Relaxed crystal structures

YPd4In3 (Im-3m), relaxed in r2SCAN:
{"group": "Im-3m", "cell": {"a": 6.655}, "sites": [["Y", "2a", 0, 0, 0], ["In", "6b", 0, 0.5, 0.5], ["Pd", "8c", 0.25, 0.25, 0.25]]}

YPd2In (P63/mmc), relaxed in r2SCAN:
{"group": "P6_3/mmc", "cell": {"a": 4.623, "c": 17.26}, "sites": [["Y", "2a", 0, 0, 0], ["Y", "2c", "1/3", "2/3", 0.25], ["Pd", "4f", "1/3", "2/3", 0.0786], ["Pd", "4e", 0, 0, 0.166], ["In", "4f", "1/3", "2/3", 0.6202]]}
